Relaxed structures from a DFT study of randomly placed Hf vacancies in HfAl (Cmcm); 6.2 per 100 lattice sites, or 12% of the Hf sites

They can include metastable forms, forms that only their symmetry keeps from distorting, and reference structures, such as a clean host or a free molecule. Many lattices were held, and may come from another functional. Learned potentials proposed many of the starting structures, and made any amorphous part.

A periodic cell (96 Al and 84 Hf atoms), relaxed in PBEsol with the lattice free:
180
Lattice="-6.425 10.7946 8.4855 6.3111 10.7219 -8.4804 -12.7356 0.0668 -8.4825" pbc="T T T"
Hf -6.362 9.109 -13.901
Al -8.011 11.615 -13.785
Al -4.585 11.7 -13.825
Hf -8.028 7.153 -11.745
Al -4.772 10.011 -11.715
Al -7.912 10.06 -11.721
Hf -9.596 12.568 -11.653
Hf -6.345 12.587 -11.692
Al -9.574 15.42 -11.68
Al -1.775 9.998 -11.61
Al -9.87 4.615 -11.522
Hf -3.19 12.579 -11.507
Hf -9.596 9.052 -9.685
Hf -0.046 8.947 -9.596
Hf -6.454 8.988 -9.585
Al -11.178 11.59 -9.557
Al 1.468 11.555 -9.555
Hf -7.962 14.383 -9.589
Al -9.465 16.916 -9.55
Al -6.382 6.203 -9.515
Al -7.973 11.514 -9.548
Al -4.88 11.465 -9.534
Al -1.552 11.554 -9.521
Hf -4.906 14.304 -9.485
Hf -11.181 14.464 -9.518
Al -6.419 17.054 -9.512
Al -9.266 6.224 -9.401
Hf -3.268 9.019 -9.433
Hf -1.663 7.186 -7.573
Al -2.9 15.211 -7.617
Al -9.806 4.469 -7.535
Al -12.536 4.68 -7.502
Hf -11.207 7.314 -7.548
Hf -12.77 12.522 -7.463
Al -13.043 15.407 -7.484
Hf -11.18 17.953 -7.528
Hf -12.733 1.823 -7.415
Al -6.684 4.697 -7.422
Al -8.046 9.941 -7.405
Al -5.013 9.962 -7.408
Al -1.55 10.036 -7.428
Al 1.526 9.996 -7.435
Al 4.66 10.039 -7.397
Al -11.035 10.095 -7.45
Hf -3.297 12.381 -7.369
Hf -9.592 12.618 -7.437
Hf -6.429 12.603 -7.419
Hf -0.043 12.578 -7.377
Hf 3.095 12.558 -7.429
Al -9.527 15.44 -7.42
Al -6.483 15.472 -7.404
Al -11.04 20.916 -7.42
Al -3.075 4.652 -7.318
Hf -8.073 17.936 -7.263
Hf -4.788 7.062 -7.235
Hf -12.782 9.053 -5.472
Hf -11.267 14.367 -5.455
Al -8.16 0.699 -5.356
Hf -14.363 3.764 -5.415
Al -9.582 6.116 -5.434
Hf -3.283 9.081 -5.414
Al -3.398 16.858 -5.439
Hf -8.173 3.476 -5.329
Al -6.78 6.149 -5.32
Al -0.124 6.112 -5.268
Al -12.588 6.15 -5.342
Hf -0.083 8.961 -5.306
Hf 3.099 8.96 -5.255
Al -11.215 11.547 -5.296
Al -4.93 11.46 -5.269
Al -1.607 11.485 -5.268
Al 1.524 11.488 -5.301
Al -14.289 11.554 -5.343
Al -8.008 11.556 -5.3
Hf -4.791 14.308 -5.322
Hf -1.651 14.395 -5.3
Al 0.023 16.874 -5.279
Al -12.617 17.016 -5.276
Al -6.19 16.997 -5.341
Hf -9.616 19.659 -5.313
Hf -4.969 3.787 -5.242
Al -2.924 6.282 -5.224
Hf -9.657 9.031 -5.204
Hf -6.421 8.97 -5.153
Hf 1.475 14.334 -5.223
Hf -8.043 14.463 -5.225
Al -9.822 16.891 -5.233
Hf -6.537 19.87 -5.152
Hf -14.416 14.52 -5.131
Hf -6.378 1.727 -3.328
Al -2.928 4.681 -3.258
Hf -4.932 6.991 -3.342
Hf -14.322 7.195 -3.317
Hf -15.92 12.542 -3.306
Hf -3.261 12.573 -3.283
Hf -1.707 17.968 -3.3
Al -12.672 4.71 -3.223
Al -9.735 4.696 -3.188
Hf -11.146 7.247 -3.209
Al 1.442 10.019 -3.185
Al -8.041 10.086 -3.16
Hf -9.66 12.521 -3.153
Hf -0.064 12.525 -3.159
Hf -12.787 12.702 -3.188
Al -9.8 15.356 -3.165
Al -6.355 15.41 -3.195
Al -12.625 15.534 -3.154
Hf -8.017 17.886 -3.198
Al -4.805 20.823 -3.17
Hf -3.15 1.838 -3.138
Al -6.836 4.552 -3.098
Al 0.022 4.577 -3.148
Hf 1.569 7.2 -3.141
Hf -8.139 7.26 -3.109
Al -4.631 9.913 -3.081
Al -1.769 9.858 -3.12
Al -11.387 10.049 -3.126
Al -14.158 10.067 -3.139
Hf -6.382 12.528 -3.119
Al -3.159 15.411 -3.135
Al -0.244 15.366 -3.067
Hf -4.784 17.945 -3.112
Hf 1.53 17.907 -3.074
Hf -4.72 3.725 -1.277
Al -0.276 6.183 -1.183
Al -3.079 6.331 -1.164
Hf -14.39 14.405 -1.21
Al -6.425 6.173 -1.103
Hf -15.908 9.001 -1.134
Hf -9.595 9.069 -1.057
Al -4.678 11.525 -1.065
Al -1.758 11.516 -1.075
Al -8.061 11.568 -1.058
Hf -8.094 14.45 -1.129
Al -6.418 16.876 -1.061
Al -9.886 16.969 -1.125
Hf -3.261 19.795 -1.057
Al -1.586 0.773 -1.036
Hf -6.481 9.047 -1.049
Hf -0.025 9.006 -0.968
Al -11.307 11.519 -1.01
Al -14.485 11.597 -1.006
Al -17.279 11.815 -0.96
Hf -4.859 14.395 -0.996
Al -3.176 16.935 -1.02
Al -0.225 16.95 -1.037
Hf -1.645 3.596 -0.914
Al -9.853 6.224 -0.902
Hf -11.294 14.409 -0.851
Hf -0.057 19.846 -0.935
Hf -6.357 12.516 0.949
Al -6.364 4.68 1.005
Al -3.356 4.694 1.019
Hf -4.814 7.209 0.968
Al -1.921 9.92 0.965
Al -14.18 10.014 0.981
Al -4.715 10.026 1.035
Hf -9.654 12.607 1.009
Hf -7.928 7.251 1.097
Al -11.329 9.929 1.074
Al -8.053 10.105 1.088
Al -6.677 15.368 1.115
Al -3.105 15.411 1.054
Hf -4.883 17.893 1.066
Hf -1.541 7.016 1.156
Hf -3.265 12.606 1.178
Hf -12.81 12.658 1.198
Hf -1.668 17.997 1.204
Hf -6.408 9.007 3.135
Hf -4.886 14.354 3.1
Al -3.337 6.168 3.174
Hf -9.58 9.003 3.203
Al -4.93 11.516 3.19
Al -11.064 11.583 3.167
Al -7.962 11.695 3.192
Al -3.369 16.861 3.221
Hf -3.232 9.05 3.307
Al -7.927 10.097 5.304
Al -4.888 10.07 5.368
Hf -6.348 12.571 5.431

A periodic cell (96 Al and 84 Hf atoms), relaxed in PBEsol with the lattice free:
180
Lattice="6.3761 0.0095 -12.7133 12.7558 0.0316 8.4774 -1.6299 -16.1826 -0.0062" pbc="T T T"
Hf 6.348 -9.074 -11.679
Al 6.247 -6.213 -11.638
Hf 4.75 -14.354 -11.541
Al 9.203 -4.485 -9.717
Al 9.576 -15.387 -9.557
Hf 6.349 -12.55 -9.609
Al 6.391 -4.573 -9.621
Al 6.41 -15.422 -9.539
Hf 9.534 -12.547 -9.462
Al 4.822 -10.054 -9.491
Al 7.951 -10.049 -9.507
Hf 4.707 -7.182 -9.485
Hf 7.896 -7.212 -9.515
Hf 6.351 -1.698 -9.486
Hf 9.63 -1.698 -9.47
Al 12.466 -6.289 -7.62
Al 9.648 -6.092 -7.577
Hf 4.691 -14.456 -7.511
Hf 9.59 -8.972 -7.464
Al 6.282 -6.07 -7.456
Hf 7.997 -14.4 -7.435
Hf 11.219 -14.394 -7.39
Al 11.202 -11.49 -7.444
Hf 3.188 -9.078 -7.428
Hf 6.393 -8.918 -7.381
Hf 4.765 -3.586 -7.415
Hf 7.943 -3.614 -7.39
Hf 11.117 -3.563 -7.442
Al 4.711 -0.717 -7.404
Al 7.981 -0.72 -7.398
Al 11.266 -0.73 -7.416
Al 5.036 -11.591 -7.273
Al 7.842 -11.513 -7.304
Hf 12.806 -9.061 -7.329
Hf 7.948 -7.091 -5.471
Al 12.895 -4.688 -5.474
Hf 9.62 -12.612 -5.352
Al 3.246 -15.398 -5.272
Al 9.56 -15.443 -5.309
Al 12.943 -15.389 -5.255
Al 6.332 -15.332 -5.327
Hf 3.115 -12.544 -5.306
Hf 12.697 -12.517 -5.322
Al 4.731 -9.987 -5.28
Al 11.088 -9.992 -5.254
Hf 11.089 -7.145 -5.3
Al 9.523 -4.662 -5.325
Al 3.151 -4.575 -5.29
Al 6.345 -4.61 -5.283
Al 15.722 -4.543 -5.342
Hf 6.374 -1.773 -5.335
Hf 9.596 -1.774 -5.309
Hf 12.86 -1.783 -5.332
Hf 16.013 -1.763 -5.256
Al 14.469 -10.04 -5.215
Al 8.272 -9.901 -5.153
Hf 4.814 -7.152 -5.243
Hf 3.151 -1.677 -5.225
Al 7.68 -11.628 -3.351
Al 12.928 -6.187 -3.326
Hf 11.194 -3.694 -3.279
Hf 8.003 -14.466 -3.181
Hf 1.564 -14.412 -3.186
Hf 11.132 -14.373 -3.208
Al 14.506 -11.714 -3.185
Al 1.474 -11.53 -3.212
Al 4.862 -11.526 -3.244
Al 11.153 -11.516 -3.185
Al 17.328 -11.507 -3.205
Hf 3.148 -8.995 -3.199
Al 9.429 -6.232 -3.195
Al 3.025 -6.12 -3.206
Al 6.498 -6.126 -3.185
Al 15.828 -6.114 -3.247
Hf 7.972 -3.564 -3.167
Hf 17.428 -3.587 -3.243
Hf 1.569 -3.522 -3.162
Al 11.257 -0.796 -3.209
Al 4.863 -0.745 -3.165
Al 7.941 -0.712 -3.207
Al 14.362 -0.713 -3.161
Al 17.543 -0.665 -3.168
Hf 4.775 -14.357 -3.137
Hf 12.783 -9.066 -3.127
Hf 6.365 -8.931 -3.133
Hf 15.932 -8.909 -3.086
Hf 4.731 -3.642 -3.139
Hf 14.328 -3.556 -3.107
Al 8.145 -10.024 -1.177
Hf 4.749 -7.141 -1.159
Hf 11.239 -7.125 -1.177
Hf 9.584 -1.791 -1.159
Al 9.542 -15.493 -1.072
Al -0.255 -15.369 -1.106
Al 3.178 -15.414 -1.071
Al 12.881 -15.33 -1.113
Al 15.677 -15.328 -1.103
Hf 9.519 -12.654 -1.138
Hf 3.16 -12.557 -1.145
Al 1.595 -10.059 -1.076
Al 4.679 -10.026 -1.086
Al 10.857 -9.959 -1.12
Al 14.378 -10.048 -1.065
Al 6.336 -4.655 -1.059
Al 9.618 -4.667 -1.093
Al 12.722 -4.665 -1.082
Hf 3.156 -1.71 -1.137
Al 6.393 -15.429 -1.046
Hf -0.027 -12.511 -1.009
Hf 6.361 -12.513 -1.024
Hf 12.688 -12.443 -1.041
Hf 1.63 -7.241 -0.958
Hf 14.309 -7.175 -1.045
Al 15.907 -4.667 -1.025
Hf 6.42 -1.755 -0.992
Hf 12.779 -1.756 -1.006
Hf 15.941 -1.813 -1.039
Hf 7.925 -7.137 -0.915
Al 0.206 -4.654 -0.941
Al 3.062 -4.615 -0.938
Hf 15.993 -12.458 -0.845
Hf 6.341 -9.018 0.911
Hf 12.658 -9.011 0.935
Hf 1.515 -14.392 1.001
Hf 4.787 -14.431 1.04
Hf 11.124 -14.369 0.969
Hf 7.992 -14.332 1.031
Al 8.022 -11.46 0.995
Al 11.026 -11.466 1.016
Hf 7.937 -3.696 0.969
Hf 14.286 -3.533 1.033
Al 4.695 -0.722 1.036
Al 1.664 -11.547 1.056
Al 4.709 -11.545 1.069
Al 14.229 -11.467 1.1
Hf 3.148 -9.017 1.077
Al 9.726 -6.156 1.085
Al 12.738 -6.172 1.132
Hf 11.177 -3.614 1.06
Hf 4.844 -3.537 1.104
Al 1.591 -0.774 1.052
Al 8.217 -0.816 1.124
Al 11.034 -0.76 1.129
Al 14.388 -0.661 1.079
Hf 14.3 -14.333 1.197
Al 3.427 -6.212 1.203
Al 15.75 -6.177 1.189
Al 6.205 -6.142 1.158
Hf 8.021 -7.234 3.03
Hf 6.428 -12.552 3.148
Hf 9.502 -12.569 3.12
Al 7.971 -10.016 3.124
Al 10.975 -9.916 3.113
Hf 6.353 -1.758 3.094
Hf 12.768 -1.83 3.146
Al 6.384 -15.438 3.173
Al 9.719 -15.384 3.23
Al 12.517 -15.328 3.244
Hf 12.639 -12.478 3.169
Al 4.858 -9.962 3.159
Al 14.229 -9.893 3.171
Al 12.765 -4.642 3.216
Al 9.462 -4.491 3.224
Al 6.68 -4.575 3.316
Hf 11.051 -7.039 3.439
Al 8.144 -0.838 5.234
Al 11.046 -0.782 5.232
Hf 7.975 -14.291 5.268
Al 10.957 -11.574 5.333
Al 8.067 -11.497 5.344
Hf 9.497 -8.891 5.28
Al 13.009 -6.156 5.3
Al 14.229 -0.661 5.307
Hf 12.622 -9.017 5.364
Al 9.121 -6.067 5.353
Hf 11.236 -3.72 5.431
Hf 11.143 -7.033 7.293
Al 9.594 -15.32 7.389
Al 10.986 -9.988 7.427
Hf 12.688 -1.801 7.424

A periodic cell (96 Al and 84 Hf atoms), relaxed in PBEsol with the lattice free:
180
Lattice="9.5174 10.8059 -0.0071 -4.7588 5.3947 12.7174 9.5159 -10.8102 8.4864" pbc="T T T"
Hf 3.192 1.767 1.011
Al 1.52 -0.766 1.093
Al 6.421 4.654 1.053
Hf 7.953 7.204 1.056
Al 1.493 0.793 3.119
Hf 4.742 3.615 3.081
Hf 6.367 9.066 3.147
Al 8.125 11.594 3.1
Hf 3.232 -1.762 3.181
Al 4.749 0.736 3.188
Hf 7.938 3.625 3.233
Al 3.15 6.135 3.225
Al 6.36 6.166 3.174
Al 9.563 6.157 3.161
Hf 9.538 8.991 3.26
Hf 1.572 3.678 3.388
Hf 4.799 -3.617 5.229
Hf 12.643 1.716 5.243
Hf 6.319 1.838 5.229
Al 6.379 -6.147 5.314
Hf 7.951 -3.565 5.341
Al 10.574 -0.904 5.317
Al 1.692 -0.729 5.324
Hf 0.076 1.741 5.33
Hf 3.149 1.765 5.274
Al 12.69 4.63 5.298
Al 6.214 4.668 5.329
Al 9.597 4.68 5.289
Hf 7.937 7.179 5.31
Hf 11.156 7.222 5.314
Hf 4.784 7.272 5.26
Al 7.911 10.106 5.305
Al 4.857 -0.718 5.429
Hf 9.376 1.853 5.446
Al 3.444 4.592 5.4
Al 7.781 -0.681 5.512
Hf 12.639 -1.806 7.336
Hf 1.588 3.69 7.334
Hf 9.557 9.03 7.333
Hf 7.925 -7.216 7.416
Al 6.316 -4.603 7.434
Al 11.097 0.705 7.389
Al 14.203 0.732 7.402
Hf 11.081 3.6 7.445
Hf 14.29 3.599 7.436
Hf 7.973 3.705 7.385
Al -0.147 6.113 7.449
Al 3.278 6.14 7.415
Al 12.751 6.142 7.399
Al 6.312 6.163 7.434
Al 9.539 6.165 7.418
Hf 3.187 9.029 7.432
Hf 6.388 9.032 7.445
Al 4.828 11.633 7.418
Al 9.488 -4.613 7.474
Hf 3.249 -1.791 7.544
Al 1.656 0.787 7.525
Al 8.04 11.688 7.479
Al 4.641 0.927 7.605
Al 7.409 0.936 7.691
Al 8.343 -0.839 9.284
Al -0.225 4.447 9.434
Al 3.353 4.515 9.422
Hf 1.581 7.108 9.438
Al 6.37 -6.151 9.535
Al 5.495 -0.959 9.455
Al 1.457 -0.826 9.538
Al 11.085 -0.77 9.492
Al 14.267 -0.796 9.496
Al 17.517 -0.764 9.53
Hf 12.66 1.771 9.528
Hf 15.837 1.765 9.52
Al 6.251 4.577 9.496
Hf 7.965 7.191 9.546
Hf 11.155 7.16 9.504
Al 4.787 10.085 9.518
Al 8.033 10.084 9.528
Al 9.541 -6.208 9.562
Al 12.535 -6.167 9.578
Hf 4.676 -3.747 9.622
Hf 14.245 -3.66 9.562
Hf 7.859 -3.602 9.601
Hf 11.041 -3.59 9.586
Hf 9.505 1.833 9.557
Al 12.648 4.642 9.574
Al 9.523 4.667 9.574
Hf 4.764 7.236 9.593
Hf 6.368 12.583 9.636
Al 4.731 0.733 11.449
Al 7.619 0.727 11.422
Hf 3.261 -1.78 11.516
Hf 12.694 -1.805 11.642
Al 1.627 0.702 11.592
Al 11.13 0.69 11.641
Al 14.24 0.744 11.632
Hf 1.609 3.61 11.594
Hf 14.291 3.621 11.613
Al 0.087 6.105 11.615
Al 3.112 6.091 11.615
Al 6.373 6.146 11.648
Hf 3.164 8.982 11.596
Hf 6.399 9.077 11.637
Al 1.572 11.549 11.648
Al 4.71 11.526 11.646
Al 8.239 11.641 11.564
Hf 4.788 14.347 11.614
Hf 7.875 -7.194 11.66
Al 9.464 -4.699 11.7
Al 6.318 -4.647 11.684
Hf 9.502 -1.797 11.688
Hf 11.098 3.527 11.688
Hf 4.759 3.645 11.685
Hf 7.902 3.643 11.682
Hf -1.627 3.7 11.74
Hf 9.569 8.949 11.688
Hf -0.035 9.001 11.732
Al 9.606 6.146 11.755
Al 12.51 6.159 11.83
Al 7.7 -0.751 13.642
Al 1.672 -0.822 13.748
Al 4.848 -0.736 13.686
Hf 9.446 1.705 13.663
Hf 3.192 1.75 13.667
Hf 6.302 1.847 13.745
Hf 15.91 1.778 13.695
Hf 4.734 7.203 13.679
Al 8.023 10.06 13.749
Hf 6.384 12.537 13.695
Al 6.308 -6.132 13.828
Hf 11.05 -3.749 13.85
Hf 4.781 -3.572 13.812
Hf 7.899 -3.584 13.75
Al 11.128 -0.825 13.765
Al 14.316 -0.717 13.792
Hf 12.671 1.726 13.775
Hf 0.106 1.78 13.823
Al 0.061 4.64 13.773
Al 3.276 4.614 13.833
Al 9.469 4.586 13.822
Hf 1.609 7.161 13.821
Hf 7.874 7.17 13.842
Al 4.732 10.041 13.765
Al 9.183 -6.261 13.929
Al 12.966 4.53 13.933
Al 6.217 4.661 13.852
Al 12.366 6.234 15.73
Hf 9.46 -1.819 15.813
Al 7.913 0.755 15.835
Al 6.44 -4.573 15.908
Hf 3.239 -1.784 15.902
Al 1.71 0.728 15.883
Al 11.053 0.709 15.87
Al 4.718 0.807 15.872
Hf 11.066 3.523 15.903
Hf 1.604 3.609 15.924
Al 3.258 6.115 15.942
Al 9.603 6.158 15.873
Hf 6.363 9.008 15.869
Hf 9.543 9.024 15.919
Al 7.925 11.547 15.872
Hf 6.309 -1.718 15.967
Hf 7.874 3.654 15.99
Al 6.145 6.147 15.962
Hf 4.729 -3.579 17.949
Al 12.844 4.626 17.87
Al 6.356 -6.124 18.01
Al 11.022 -0.805 18.007
Al 4.691 -0.695 18.034
Al 8.007 -0.745 18.003
Hf 6.377 1.666 17.999
Hf 12.669 1.75 18.005
Hf 9.484 1.807 18.02
Al 9.549 4.649 18.009
Hf 7.89 -3.603 18.138
Hf 11.134 7.139 18.096
Hf 6.342 -1.758 20.047
Hf 11.159 3.643 20.086
Al 12.835 6.124 20.15
Al 6.129 -4.611 20.221
Al 7.893 0.741 20.168
